Relaxed structures from a DFT study of N at the Σ3 (111)[1-10] symmetric tilt grain boundary in fcc Cu

They can include metastable forms and reference structures, such as a clean host or a free molecule. Learned potentials proposed many of the starting structures, and made any amorphous part.

A periodic cell (144 Cu and 1 N atoms), relaxed in r2SCAN with the first 12 atoms held:
145
Lattice="7.5851 -4.3793 0 7.5851 4.3793 0 0 0 24.7719" pbc="T T T"
Cu 5.057 -2.19 0
Cu 7.585 -2.19 0
Cu 10.113 -2.19 0
Cu 1.264 0 0
Cu 3.793 0 0
Cu 6.321 0 0
Cu 8.849 0 0
Cu 11.378 0 0
Cu 13.906 0 0
Cu 5.057 2.19 0
Cu 7.585 2.19 0
Cu 10.113 2.19 0
Cu 6.315 -2.916 2.061
Cu 8.843 -2.916 2.06
Cu 2.522 -0.727 2.06
Cu 5.05 -0.726 2.063
Cu 7.578 -0.727 2.061
Cu 10.11 -0.728 2.061
Cu 12.638 -0.726 2.064
Cu 3.787 1.463 2.06
Cu 6.316 1.463 2.062
Cu 8.844 1.461 2.064
Cu 11.372 1.463 2.062
Cu 7.581 3.651 2.061
Cu 7.574 -3.644 4.114
Cu 3.779 -1.454 4.118
Cu 6.307 -1.452 4.118
Cu 8.838 -1.454 4.114
Cu 11.369 -1.453 4.119
Cu 2.517 0.736 4.114
Cu 5.044 0.739 4.118
Cu 7.572 0.734 4.119
Cu 10.104 0.734 4.119
Cu 12.632 0.739 4.119
Cu 6.313 2.925 4.119
Cu 8.839 2.923 4.119
Cu 5.036 -2.176 6.178
Cu 7.566 -2.179 6.17
Cu 10.101 -2.179 6.169
Cu 1.248 0.005 6.169
Cu 3.775 0.01 6.174
Cu 6.298 0.011 6.178
Cu 8.833 0.007 6.174
Cu 11.367 0.011 6.178
Cu 13.891 0.01 6.174
Cu 5.046 2.202 6.178
Cu 7.57 2.192 6.178
Cu 10.097 2.192 6.178
Cu 6.288 -2.903 8.228
Cu 8.83 -2.909 8.203
Cu 2.511 -0.733 8.229
Cu 5.032 -0.716 8.243
Cu 7.554 -0.71 8.228
Cu 10.104 -0.711 8.228
Cu 12.628 -0.715 8.243
Cu 3.786 1.476 8.229
Cu 6.301 1.471 8.239
Cu 8.829 1.464 8.243
Cu 11.358 1.471 8.239
Cu 7.564 3.647 8.228
Cu 7.488 -3.679 10.246
Cu 8.826 -1.362 10.246
Cu 3.778 -1.46 10.311
Cu 6.276 -1.434 10.305
Cu 11.383 -1.434 10.306
Cu 2.583 0.698 10.25
Cu 5.049 0.741 10.311
Cu 12.608 0.743 10.311
Cu 7.556 0.751 10.311
Cu 10.101 0.752 10.311
Cu 6.295 2.919 10.311
Cu 8.829 2.902 10.306
N 8.829 -2.908 11.382
Cu 5.017 -2.175 12.398
Cu 3.796 -0.003 12.408
Cu 6.288 0.025 12.398
Cu 8.831 0.034 12.405
Cu 11.374 0.025 12.397
Cu 13.866 -0.002 12.405
Cu 5.058 2.203 12.397
Cu 7.561 2.179 12.397
Cu 10.102 2.181 12.397
Cu 7.476 -2.128 12.481
Cu 10.183 -2.131 12.484
Cu 1.247 -0.09 12.484
Cu 7.566 -3.646 14.507
Cu 3.763 -1.451 14.472
Cu 6.285 -1.441 14.489
Cu 8.835 -1.447 14.507
Cu 11.386 -1.441 14.488
Cu 2.522 0.733 14.509
Cu 5.033 0.749 14.472
Cu 7.564 0.722 14.473
Cu 10.105 0.722 14.472
Cu 12.637 0.75 14.473
Cu 6.322 2.929 14.472
Cu 8.836 2.902 14.488
Cu 6.311 -2.91 16.548
Cu 2.515 -0.729 16.547
Cu 5.039 -0.721 16.533
Cu 7.571 -0.727 16.548
Cu 10.109 -0.726 16.546
Cu 12.639 -0.72 16.533
Cu 3.784 1.469 16.547
Cu 6.309 1.464 16.526
Cu 8.838 1.455 16.533
Cu 11.367 1.466 16.526
Cu 7.579 3.65 16.546
Cu 8.84 -2.916 16.556
Cu 5.046 -2.185 18.595
Cu 7.577 -2.186 18.607
Cu 10.107 -2.186 18.606
Cu 1.256 0.002 18.606
Cu 3.784 0.003 18.597
Cu 6.311 0.005 18.595
Cu 8.842 0.003 18.598
Cu 11.371 0.006 18.594
Cu 13.899 0.003 18.598
Cu 5.051 2.195 18.594
Cu 7.575 2.19 18.593
Cu 10.105 2.19 18.594
Cu 7.578 -3.648 20.658
Cu 3.784 -1.458 20.654
Cu 6.313 -1.456 20.655
Cu 8.844 -1.456 20.658
Cu 11.374 -1.455 20.654
Cu 2.524 0.732 20.658
Cu 5.05 0.735 20.654
Cu 7.578 0.732 20.654
Cu 10.108 0.732 20.654
Cu 12.636 0.733 20.654
Cu 6.316 2.922 20.653
Cu 8.842 2.919 20.654
Cu 6.317 -2.917 22.711
Cu 8.846 -2.918 22.709
Cu 2.524 -0.729 22.712
Cu 5.052 -0.728 22.71
Cu 7.581 -0.728 22.711
Cu 10.111 -0.728 22.712
Cu 12.64 -0.728 22.711
Cu 3.789 1.462 22.712
Cu 6.318 1.462 22.711
Cu 8.846 1.46 22.711
Cu 11.374 1.46 22.711
Cu 7.582 3.65 22.711

A periodic cell (144 Cu and 1 N atoms), relaxed in r2SCAN with the first 12 atoms held:
145
Lattice="7.5851 -4.3793 0 7.5851 4.3793 0 0 0 24.7719" pbc="T T T"
Cu 5.057 -2.19 0
Cu 7.585 -2.19 0
Cu 10.113 -2.19 0
Cu 1.264 0 0
Cu 3.793 0 0
Cu 6.321 0 0
Cu 8.849 0 0
Cu 11.378 0 0
Cu 13.906 0 0
Cu 5.057 2.19 0
Cu 7.585 2.19 0
Cu 10.113 2.19 0
Cu 6.315 -2.916 2.059
Cu 8.843 -2.916 2.059
Cu 2.52 -0.727 2.062
Cu 5.048 -0.725 2.062
Cu 7.579 -0.727 2.059
Cu 10.11 -0.725 2.062
Cu 12.638 -0.727 2.062
Cu 3.786 1.465 2.061
Cu 6.313 1.461 2.062
Cu 8.845 1.461 2.062
Cu 11.372 1.466 2.062
Cu 7.58 3.65 2.062
Cu 7.573 -3.647 4.111
Cu 6.305 -1.451 4.112
Cu 8.841 -1.45 4.111
Cu 3.775 -1.448 4.119
Cu 11.371 -1.448 4.12
Cu 2.514 0.738 4.116
Cu 5.038 0.739 4.119
Cu 7.573 0.735 4.116
Cu 10.107 0.74 4.12
Cu 12.631 0.738 4.116
Cu 6.309 2.92 4.12
Cu 8.836 2.92 4.12
Cu 7.568 -2.179 6.144
Cu 5.025 -2.173 6.168
Cu 10.111 -2.174 6.169
Cu 1.249 -0.005 6.169
Cu 3.77 0.013 6.186
Cu 6.291 0.02 6.168
Cu 8.843 0.02 6.168
Cu 11.366 0.014 6.186
Cu 13.886 -0.004 6.168
Cu 5.039 2.2 6.182
Cu 7.567 2.193 6.186
Cu 10.096 2.2 6.182
Cu 6.22 -2.954 8.183
Cu 8.912 -2.956 8.188
Cu 5.014 -0.705 8.249
Cu 7.565 -0.625 8.183
Cu 2.519 -0.732 8.256
Cu 10.12 -0.705 8.25
Cu 12.615 -0.733 8.257
Cu 3.79 1.469 8.256
Cu 6.294 1.483 8.256
Cu 8.838 1.484 8.257
Cu 11.344 1.471 8.256
Cu 7.567 3.632 8.25
N 7.565 -2.179 9.301
Cu 11.378 -1.451 10.34
Cu 3.759 -1.449 10.34
Cu 2.536 0.725 10.347
Cu 12.602 0.725 10.344
Cu 5.03 0.752 10.34
Cu 7.569 0.765 10.344
Cu 10.107 0.752 10.34
Cu 6.298 2.913 10.34
Cu 8.841 2.914 10.34
Cu 7.57 -3.736 10.41
Cu 6.218 -1.402 10.409
Cu 8.916 -1.405 10.41
Cu 5.024 -2.187 12.43
Cu 10.111 -2.187 12.43
Cu 1.259 -0.002 12.43
Cu 3.779 0.006 12.415
Cu 6.3 0.024 12.43
Cu 8.835 0.023 12.429
Cu 11.356 0.006 12.415
Cu 13.877 -0.002 12.429
Cu 5.039 2.198 12.421
Cu 7.568 2.203 12.415
Cu 10.096 2.198 12.421
Cu 7.568 -2.182 12.453
Cu 7.574 -3.65 14.485
Cu 3.777 -1.451 14.488
Cu 6.306 -1.453 14.485
Cu 8.843 -1.453 14.485
Cu 11.371 -1.452 14.488
Cu 2.517 0.734 14.484
Cu 5.04 0.736 14.488
Cu 7.574 0.734 14.484
Cu 10.107 0.738 14.487
Cu 12.631 0.734 14.484
Cu 6.309 2.918 14.487
Cu 8.837 2.918 14.488
Cu 6.315 -2.918 16.54
Cu 8.842 -2.918 16.54
Cu 2.519 -0.727 16.542
Cu 5.05 -0.728 16.541
Cu 7.579 -0.729 16.54
Cu 10.106 -0.727 16.541
Cu 12.637 -0.728 16.543
Cu 3.784 1.463 16.542
Cu 6.313 1.459 16.542
Cu 8.843 1.46 16.543
Cu 11.372 1.464 16.542
Cu 7.577 3.651 16.541
Cu 5.052 -2.188 18.599
Cu 7.58 -2.188 18.599
Cu 10.106 -2.188 18.6
Cu 1.257 0.002 18.6
Cu 3.787 0.001 18.597
Cu 6.316 0.001 18.599
Cu 8.842 0.001 18.599
Cu 11.37 0.002 18.596
Cu 13.899 0.003 18.599
Cu 5.05 2.192 18.597
Cu 7.578 2.192 18.596
Cu 10.107 2.191 18.598
Cu 7.579 -3.647 20.657
Cu 3.786 -1.459 20.655
Cu 6.315 -1.458 20.656
Cu 8.843 -1.458 20.657
Cu 11.372 -1.457 20.655
Cu 2.523 0.731 20.655
Cu 5.052 0.732 20.655
Cu 7.579 0.733 20.655
Cu 10.107 0.732 20.655
Cu 12.635 0.731 20.655
Cu 6.315 2.922 20.654
Cu 8.843 2.921 20.655
Cu 6.317 -2.918 22.711
Cu 8.846 -2.919 22.712
Cu 2.524 -0.729 22.711
Cu 5.053 -0.728 22.71
Cu 7.581 -0.728 22.711
Cu 10.111 -0.728 22.711
Cu 12.639 -0.728 22.711
Cu 3.789 1.462 22.711
Cu 6.318 1.462 22.711
Cu 8.846 1.461 22.711
Cu 11.373 1.46 22.711
Cu 7.581 3.65 22.711

A periodic cell (144 Cu and 1 N atoms), relaxed in r2SCAN with the first 12 atoms held:
145
Lattice="7.5851 -4.3793 0 7.5851 4.3793 0 0 0 24.7719" pbc="T T T"
Cu 5.057 -2.19 0
Cu 7.585 -2.19 0
Cu 10.113 -2.19 0
Cu 1.264 0 0
Cu 3.793 0 0
Cu 6.321 0 0
Cu 8.849 0 0
Cu 11.378 0 0
Cu 13.906 0 0
Cu 5.057 2.19 0
Cu 7.585 2.19 0
Cu 10.113 2.19 0
Cu 6.316 -2.917 2.064
Cu 8.844 -2.916 2.063
Cu 2.523 -0.726 2.063
Cu 5.051 -0.727 2.063
Cu 7.58 -0.726 2.064
Cu 10.109 -0.726 2.063
Cu 12.637 -0.727 2.064
Cu 3.787 1.463 2.063
Cu 6.316 1.463 2.064
Cu 8.845 1.463 2.064
Cu 11.372 1.463 2.064
Cu 7.579 3.652 2.064
Cu 7.577 -3.644 4.121
Cu 3.783 -1.452 4.122
Cu 6.313 -1.455 4.122
Cu 8.841 -1.454 4.121
Cu 11.367 -1.455 4.122
Cu 2.519 0.736 4.124
Cu 5.046 0.735 4.122
Cu 7.576 0.736 4.121
Cu 10.104 0.738 4.124
Cu 12.632 0.735 4.121
Cu 6.31 2.924 4.124
Cu 8.84 2.927 4.122
Cu 5.043 -2.18 6.177
Cu 7.578 -2.185 6.184
Cu 10.1 -2.183 6.188
Cu 1.252 0.01 6.188
Cu 3.775 0.011 6.188
Cu 6.306 0.008 6.177
Cu 8.836 0.008 6.177
Cu 11.363 0.008 6.177
Cu 13.893 0.008 6.177
Cu 5.036 2.194 6.185
Cu 7.572 2.2 6.177
Cu 10.1 2.207 6.185
Cu 6.302 -2.904 8.231
Cu 5.037 -0.718 8.235
Cu 7.563 -0.719 8.23
Cu 10.094 -0.718 8.236
Cu 12.625 -0.719 8.231
Cu 6.303 1.474 8.23
Cu 8.833 1.47 8.231
Cu 11.357 1.469 8.23
Cu 7.566 3.662 8.236
Cu 8.839 -2.913 8.271
Cu 2.509 -0.708 8.27
Cu 3.764 1.467 8.27
Cu 7.527 -3.634 10.289
Cu 3.787 -1.476 10.286
Cu 6.302 -1.448 10.3
Cu 8.808 -1.415 10.289
Cu 11.371 -1.415 10.287
Cu 5.069 0.744 10.286
Cu 7.563 0.744 10.282
Cu 10.091 0.749 10.301
Cu 12.619 0.744 10.282
Cu 6.294 2.931 10.3
Cu 8.809 2.904 10.287
Cu 2.505 0.744 10.394
Cu 5.13 -2.239 12.387
Cu 7.583 -2.187 12.387
Cu 10.088 -1.818 12.387
Cu 0.931 -0.162 12.387
Cu 4.075 -0.162 12.384
Cu 6.401 -0.037 12.387
Cu 13.774 -0.035 12.386
Cu 8.815 0.134 12.386
Cu 11.361 0.134 12.386
N 2.503 0.746 12.388
Cu 7.462 2.139 12.386
Cu 5.008 2.191 12.386
Cu 10.089 2.233 12.386
Cu 2.508 0.743 14.381
Cu 7.528 -3.635 14.486
Cu 3.79 -1.476 14.484
Cu 6.303 -1.448 14.473
Cu 8.809 -1.416 14.486
Cu 11.373 -1.417 14.486
Cu 5.07 0.742 14.484
Cu 7.563 0.744 14.491
Cu 10.091 0.748 14.472
Cu 12.619 0.743 14.49
Cu 6.295 2.931 14.472
Cu 8.811 2.904 14.486
Cu 6.302 -2.904 16.542
Cu 8.841 -2.914 16.502
Cu 2.51 -0.708 16.503
Cu 5.038 -0.718 16.537
Cu 7.563 -0.719 16.542
Cu 10.095 -0.719 16.537
Cu 12.626 -0.719 16.542
Cu 3.766 1.466 16.503
Cu 6.303 1.474 16.541
Cu 8.833 1.469 16.542
Cu 11.357 1.469 16.541
Cu 7.567 3.661 16.537
Cu 5.043 -2.18 18.595
Cu 7.579 -2.185 18.587
Cu 10.101 -2.184 18.584
Cu 1.254 0.009 18.584
Cu 3.777 0.01 18.585
Cu 6.306 0.008 18.595
Cu 8.837 0.008 18.596
Cu 11.362 0.008 18.595
Cu 13.893 0.008 18.596
Cu 5.036 2.195 18.587
Cu 7.571 2.2 18.595
Cu 10.1 2.206 18.587
Cu 6.313 -1.455 20.649
Cu 2.519 0.736 20.648
Cu 10.103 0.738 20.649
Cu 6.309 2.925 20.649
Cu 7.577 -3.644 20.65
Cu 3.783 -1.452 20.651
Cu 8.841 -1.455 20.65
Cu 11.367 -1.454 20.651
Cu 5.046 0.735 20.651
Cu 7.575 0.737 20.651
Cu 12.631 0.736 20.651
Cu 8.839 2.927 20.651
Cu 6.315 -2.916 22.708
Cu 8.844 -2.916 22.708
Cu 2.522 -0.726 22.709
Cu 5.051 -0.727 22.709
Cu 7.58 -0.726 22.708
Cu 10.108 -0.725 22.709
Cu 12.636 -0.726 22.708
Cu 3.786 1.464 22.709
Cu 6.315 1.464 22.709
Cu 8.844 1.464 22.708
Cu 11.371 1.463 22.709
Cu 7.579 3.652 22.708

A periodic cell (143 Cu and 1 N atoms), relaxed in r2SCAN with the first 12 atoms held:
144
Lattice="7.5851 -4.3793 0 7.5851 4.3793 0 0 0 24.7719" pbc="T T T"
Cu 5.057 -2.19 0
Cu 7.585 -2.19 0
Cu 10.113 -2.19 0
Cu 1.264 0 0
Cu 3.793 0 0
Cu 6.321 0 0
Cu 8.849 0 0
Cu 11.378 0 0
Cu 13.906 0 0
Cu 5.057 2.19 0
Cu 7.585 2.19 0
Cu 10.113 2.19 0
Cu 6.313 -2.915 2.063
Cu 8.842 -2.915 2.065
Cu 2.52 -0.725 2.067
Cu 5.046 -0.724 2.067
Cu 7.577 -0.726 2.063
Cu 10.107 -0.726 2.065
Cu 12.634 -0.726 2.067
Cu 3.784 1.465 2.067
Cu 6.311 1.464 2.066
Cu 8.842 1.464 2.067
Cu 11.369 1.466 2.066
Cu 7.578 3.652 2.065
Cu 7.57 -3.642 4.123
Cu 8.835 -1.45 4.123
Cu 3.775 -1.448 4.131
Cu 6.304 -1.45 4.12
Cu 11.363 -1.449 4.131
Cu 2.512 0.739 4.129
Cu 5.038 0.74 4.131
Cu 7.568 0.736 4.12
Cu 10.1 0.739 4.123
Cu 12.628 0.742 4.12
Cu 6.306 2.927 4.123
Cu 8.833 2.927 4.131
Cu 5.034 -2.172 6.186
Cu 7.559 -2.175 6.177
Cu 10.093 -2.174 6.189
Cu 1.24 0.01 6.189
Cu 3.764 0.017 6.201
Cu 6.294 0.011 6.186
Cu 8.828 0.017 6.18
Cu 11.36 0.023 6.186
Cu 13.881 0.011 6.18
Cu 5.034 2.205 6.19
Cu 7.556 2.193 6.186
Cu 10.089 2.201 6.19
Cu 6.288 -2.904 8.234
Cu 8.829 -2.908 8.223
Cu 7.555 -0.709 8.234
Cu 10.1 -0.705 8.235
Cu 7.557 3.65 8.235
Cu 2.498 -0.701 8.272
Cu 5.016 -0.706 8.257
Cu 12.612 -0.713 8.251
Cu 3.752 1.472 8.272
Cu 6.278 1.469 8.251
Cu 8.82 1.478 8.251
Cu 11.349 1.493 8.25
Cu 7.521 -3.677 10.248
Cu 8.842 -1.39 10.248
Cu 3.752 -1.422 10.317
Cu 6.266 -1.428 10.298
Cu 11.371 -1.443 10.306
Cu 5.004 0.746 10.317
Cu 7.554 0.746 10.308
Cu 12.612 0.749 10.308
Cu 10.096 0.758 10.309
Cu 6.288 2.921 10.309
Cu 8.832 2.918 10.306
N 8.92 -2.96 11.294
Cu 5.032 -2.176 12.383
Cu 7.531 -2.158 12.423
Cu 10.19 -2.161 12.433
Cu 1.278 -0.08 12.434
Cu 3.801 -0.004 12.394
Cu 6.297 0.015 12.383
Cu 8.837 0.025 12.393
Cu 11.378 0.014 12.387
Cu 13.879 -0.001 12.393
Cu 5.064 2.194 12.386
Cu 7.574 2.183 12.387
Cu 10.114 2.182 12.386
Cu 7.579 -3.649 14.479
Cu 3.776 -1.456 14.462
Cu 6.309 -1.452 14.458
Cu 8.846 -1.454 14.479
Cu 11.386 -1.448 14.466
Cu 2.53 0.729 14.482
Cu 5.046 0.743 14.462
Cu 7.573 0.721 14.457
Cu 10.112 0.722 14.459
Cu 12.644 0.745 14.458
Cu 6.327 2.926 14.459
Cu 8.844 2.907 14.466
Cu 6.319 -2.914 16.529
Cu 8.847 -2.918 16.536
Cu 2.522 -0.73 16.53
Cu 5.051 -0.726 16.516
Cu 7.58 -0.73 16.529
Cu 10.113 -0.729 16.53
Cu 12.642 -0.723 16.52
Cu 3.79 1.466 16.53
Cu 6.317 1.462 16.516
Cu 8.844 1.456 16.52
Cu 11.374 1.462 16.516
Cu 7.584 3.649 16.53
Cu 5.052 -2.187 18.583
Cu 7.582 -2.187 18.593
Cu 10.111 -2.187 18.593
Cu 1.26 0.001 18.593
Cu 3.79 0.002 18.585
Cu 6.316 0.003 18.583
Cu 8.846 0.002 18.586
Cu 11.374 0.004 18.584
Cu 13.903 0.002 18.586
Cu 5.055 2.193 18.583
Cu 7.58 2.191 18.584
Cu 10.11 2.19 18.583
Cu 7.581 -3.648 20.649
Cu 3.788 -1.459 20.647
Cu 6.316 -1.457 20.647
Cu 8.846 -1.457 20.649
Cu 11.376 -1.456 20.647
Cu 2.526 0.731 20.649
Cu 5.053 0.733 20.647
Cu 7.582 0.732 20.646
Cu 10.11 0.731 20.647
Cu 12.638 0.732 20.646
Cu 6.318 2.922 20.646
Cu 8.845 2.919 20.647
Cu 6.318 -2.918 22.706
Cu 8.847 -2.918 22.706
Cu 2.526 -0.729 22.708
Cu 5.053 -0.728 22.707
Cu 7.583 -0.729 22.707
Cu 10.112 -0.729 22.708
Cu 12.641 -0.728 22.708
Cu 3.791 1.461 22.708
Cu 6.32 1.461 22.707
Cu 8.847 1.46 22.708
Cu 11.376 1.46 22.707
Cu 7.584 3.65 22.707

A periodic cell (143 Cu and 1 N atoms), relaxed in r2SCAN with the first 12 atoms held:
144
Lattice="7.5851 -4.3793 0 7.5851 4.3793 0 0 0 24.7719" pbc="T T T"
Cu 5.057 -2.19 0
Cu 7.585 -2.19 0
Cu 10.113 -2.19 0
Cu 1.264 0 0
Cu 3.793 0 0
Cu 6.321 0 0
Cu 8.849 0 0
Cu 11.378 0 0
Cu 13.906 0 0
Cu 5.057 2.19 0
Cu 7.585 2.19 0
Cu 10.113 2.19 0
Cu 6.315 -2.919 2.064
Cu 8.843 -2.92 2.064
Cu 2.522 -0.73 2.064
Cu 5.05 -0.73 2.067
Cu 7.578 -0.73 2.065
Cu 10.109 -0.731 2.065
Cu 12.637 -0.73 2.068
Cu 3.786 1.46 2.063
Cu 6.315 1.46 2.066
Cu 8.844 1.458 2.068
Cu 11.372 1.459 2.066
Cu 7.58 3.648 2.065
Cu 7.574 -3.65 4.124
Cu 3.779 -1.461 4.125
Cu 6.308 -1.46 4.126
Cu 8.838 -1.46 4.123
Cu 11.368 -1.46 4.126
Cu 2.517 0.73 4.124
Cu 5.044 0.731 4.124
Cu 7.572 0.728 4.126
Cu 10.104 0.728 4.125
Cu 12.632 0.731 4.125
Cu 6.313 2.918 4.126
Cu 8.839 2.917 4.127
Cu 5.037 -2.188 6.186
Cu 7.567 -2.189 6.187
Cu 10.1 -2.189 6.185
Cu 1.248 -0.004 6.184
Cu 3.776 -0.001 6.186
Cu 6.301 0 6.187
Cu 8.833 -0.003 6.184
Cu 11.366 0 6.187
Cu 13.89 0 6.186
Cu 5.044 2.19 6.187
Cu 7.569 2.185 6.189
Cu 10.098 2.184 6.189
Cu 6.292 -2.92 8.246
Cu 8.83 -2.921 8.228
Cu 2.513 -0.742 8.247
Cu 7.561 -0.724 8.249
Cu 10.096 -0.724 8.248
Cu 3.781 1.459 8.247
Cu 6.299 1.457 8.248
Cu 8.829 1.455 8.249
Cu 11.36 1.457 8.248
Cu 7.561 3.639 8.245
Cu 5.037 -0.733 8.252
Cu 12.622 -0.732 8.252
Cu 7.503 -3.702 10.288
Cu 3.775 -1.471 10.32
Cu 6.282 -1.447 10.315
Cu 8.827 -1.414 10.296
Cu 11.371 -1.447 10.316
Cu 2.563 0.675 10.292
Cu 5.041 0.727 10.319
Cu 7.56 0.743 10.321
Cu 10.092 0.744 10.32
Cu 12.611 0.729 10.319
Cu 6.292 2.908 10.32
Cu 8.826 2.901 10.32
N 8.826 -3.009 11.44
Cu 5.016 -2.166 12.399
Cu 3.775 0.004 12.409
Cu 6.29 0.026 12.398
Cu 11.359 0.028 12.397
Cu 13.875 0.004 12.406
Cu 8.825 0.052 12.407
Cu 5.049 2.211 12.398
Cu 7.57 2.225 12.389
Cu 10.08 2.228 12.39
Cu 7.499 -2.157 12.474
Cu 10.152 -2.157 12.477
Cu 8.829 2.956 14.432
Cu 7.572 -3.639 14.477
Cu 3.754 -1.435 14.46
Cu 6.291 -1.427 14.476
Cu 8.83 -1.43 14.494
Cu 11.368 -1.427 14.476
Cu 2.504 0.74 14.48
Cu 5.02 0.76 14.465
Cu 7.561 0.757 14.46
Cu 10.097 0.758 14.46
Cu 12.639 0.761 14.466
Cu 6.319 2.944 14.46
Cu 6.308 -2.894 16.535
Cu 8.834 -2.898 16.532
Cu 2.507 -0.712 16.52
Cu 5.037 -0.71 16.525
Cu 7.567 -0.703 16.535
Cu 10.1 -0.702 16.534
Cu 12.629 -0.709 16.525
Cu 3.775 1.485 16.535
Cu 6.298 1.478 16.519
Cu 8.832 1.479 16.518
Cu 11.367 1.48 16.519
Cu 7.573 3.667 16.52
Cu 5.044 -2.174 18.59
Cu 7.574 -2.172 18.593
Cu 10.1 -2.171 18.592
Cu 1.251 0.016 18.587
Cu 3.778 0.015 18.583
Cu 6.306 0.017 18.591
Cu 8.837 0.019 18.59
Cu 11.367 0.018 18.59
Cu 13.895 0.015 18.584
Cu 5.044 2.206 18.588
Cu 7.57 2.205 18.578
Cu 10.101 2.206 18.578
Cu 7.576 -3.639 20.647
Cu 3.781 -1.449 20.646
Cu 6.311 -1.448 20.65
Cu 11.368 -1.447 20.649
Cu 2.519 0.741 20.647
Cu 5.045 0.742 20.648
Cu 7.575 0.744 20.648
Cu 10.103 0.743 20.647
Cu 12.634 0.741 20.648
Cu 6.311 2.931 20.645
Cu 8.839 2.929 20.644
Cu 8.84 -1.446 20.65
Cu 6.316 -2.913 22.707
Cu 8.843 -2.913 22.705
Cu 2.522 -0.724 22.706
Cu 5.05 -0.724 22.707
Cu 7.58 -0.723 22.707
Cu 10.108 -0.723 22.708
Cu 12.638 -0.724 22.708
Cu 3.787 1.466 22.709
Cu 6.316 1.467 22.707
Cu 8.844 1.466 22.709
Cu 11.373 1.465 22.707
Cu 7.58 3.655 22.706

A periodic cell (144 Cu and 1 N atoms), relaxed in r2SCAN with the first 12 atoms held:
145
Lattice="7.5851 -4.3793 0 7.5851 4.3793 0 0 0 24.7719" pbc="T T T"
Cu 5.057 -2.19 0
Cu 7.585 -2.19 0
Cu 10.113 -2.19 0
Cu 1.264 0 0
Cu 3.793 0 0
Cu 6.321 0 0
Cu 8.849 0 0
Cu 11.378 0 0
Cu 13.906 0 0
Cu 5.057 2.19 0
Cu 7.585 2.19 0
Cu 10.113 2.19 0
Cu 6.315 -2.914 2.062
Cu 8.842 -2.917 2.059
Cu 2.522 -0.73 2.062
Cu 5.047 -0.728 2.061
Cu 7.575 -0.726 2.062
Cu 10.107 -0.727 2.059
Cu 12.638 -0.726 2.062
Cu 3.785 1.463 2.058
Cu 6.313 1.464 2.061
Cu 8.84 1.461 2.062
Cu 11.372 1.461 2.062
Cu 7.58 3.652 2.062
Cu 7.572 -3.643 4.116
Cu 3.777 -1.462 4.12
Cu 8.831 -1.452 4.112
Cu 11.367 -1.452 4.111
Cu 6.301 -1.45 4.12
Cu 2.514 0.731 4.111
Cu 5.04 0.736 4.116
Cu 7.564 0.738 4.12
Cu 10.099 0.733 4.116
Cu 12.634 0.738 4.12
Cu 6.312 2.929 4.12
Cu 8.836 2.918 4.12
Cu 10.093 -2.182 6.144
Cu 5.036 -2.182 6.182
Cu 7.55 -2.176 6.169
Cu 1.241 -0.007 6.169
Cu 3.774 -0.008 6.169
Cu 6.295 0.011 6.186
Cu 8.816 0.017 6.169
Cu 11.368 0.017 6.168
Cu 13.891 0.012 6.186
Cu 5.051 2.203 6.169
Cu 7.564 2.197 6.182
Cu 10.092 2.19 6.186
Cu 8.744 -2.957 8.184
Cu 7.536 -0.707 8.249
Cu 10.088 -0.629 8.184
Cu 3.851 1.421 8.187
Cu 6.282 -2.91 8.257
Cu 2.505 -0.751 8.251
Cu 5.042 -0.735 8.257
Cu 12.644 -0.708 8.251
Cu 6.313 1.467 8.257
Cu 8.817 1.48 8.257
Cu 11.361 1.481 8.257
Cu 7.553 3.644 8.257
N 10.09 -2.182 9.302
Cu 7.537 -3.655 10.345
Cu 3.776 -1.466 10.341
Cu 6.28 -1.45 10.341
Cu 5.056 0.724 10.347
Cu 7.55 0.751 10.341
Cu 10.089 0.765 10.345
Cu 12.627 0.752 10.341
Cu 6.313 2.927 10.341
Cu 8.817 2.912 10.341
Cu 8.741 -1.404 10.408
Cu 11.438 -1.405 10.411
Cu 2.505 0.641 10.411
Cu 5.029 -2.179 12.422
Cu 7.543 -2.185 12.43
Cu 1.225 0 12.43
Cu 3.777 -0.001 12.431
Cu 6.297 0.008 12.416
Cu 8.818 0.025 12.43
Cu 11.353 0.025 12.43
Cu 13.874 0.007 12.416
Cu 5.045 2.194 12.431
Cu 7.557 2.199 12.422
Cu 10.086 2.204 12.416
Cu 10.087 -2.18 12.453
Cu 7.563 -3.643 14.485
Cu 3.77 -1.459 14.489
Cu 8.824 -1.451 14.486
Cu 11.36 -1.451 14.485
Cu 6.295 -1.449 14.489
Cu 2.507 0.732 14.485
Cu 5.036 0.736 14.485
Cu 7.558 0.738 14.489
Cu 10.092 0.737 14.485
Cu 12.625 0.74 14.488
Cu 6.304 2.93 14.489
Cu 8.827 2.921 14.488
Cu 6.306 -2.913 16.543
Cu 8.834 -2.915 16.541
Cu 2.511 -0.726 16.542
Cu 5.038 -0.725 16.543
Cu 7.57 -0.726 16.542
Cu 10.098 -0.726 16.541
Cu 12.625 -0.725 16.542
Cu 3.777 1.464 16.541
Cu 6.303 1.466 16.543
Cu 8.832 1.462 16.543
Cu 11.362 1.463 16.544
Cu 7.57 3.654 16.544
Cu 5.042 -2.186 18.598
Cu 7.573 -2.186 18.599
Cu 10.101 -2.186 18.599
Cu 1.25 0.005 18.6
Cu 3.778 0.004 18.6
Cu 6.308 0.003 18.598
Cu 8.837 0.003 18.6
Cu 11.363 0.004 18.6
Cu 13.891 0.004 18.597
Cu 5.042 2.194 18.6
Cu 7.571 2.194 18.598
Cu 10.099 2.195 18.597
Cu 7.573 -3.646 20.655
Cu 3.781 -1.456 20.655
Cu 6.31 -1.457 20.655
Cu 8.838 -1.456 20.657
Cu 11.367 -1.456 20.658
Cu 2.517 0.734 20.657
Cu 5.047 0.733 20.656
Cu 7.575 0.734 20.655
Cu 10.103 0.735 20.656
Cu 12.63 0.733 20.655
Cu 6.31 2.924 20.655
Cu 8.838 2.924 20.655
Cu 6.314 -2.918 22.711
Cu 8.843 -2.917 22.711
Cu 2.522 -0.728 22.711
Cu 5.05 -0.728 22.711
Cu 7.578 -0.727 22.711
Cu 10.107 -0.727 22.711
Cu 12.636 -0.727 22.711
Cu 3.787 1.462 22.712
Cu 6.315 1.463 22.711
Cu 8.844 1.463 22.711
Cu 11.371 1.462 22.712
Cu 7.579 3.652 22.711
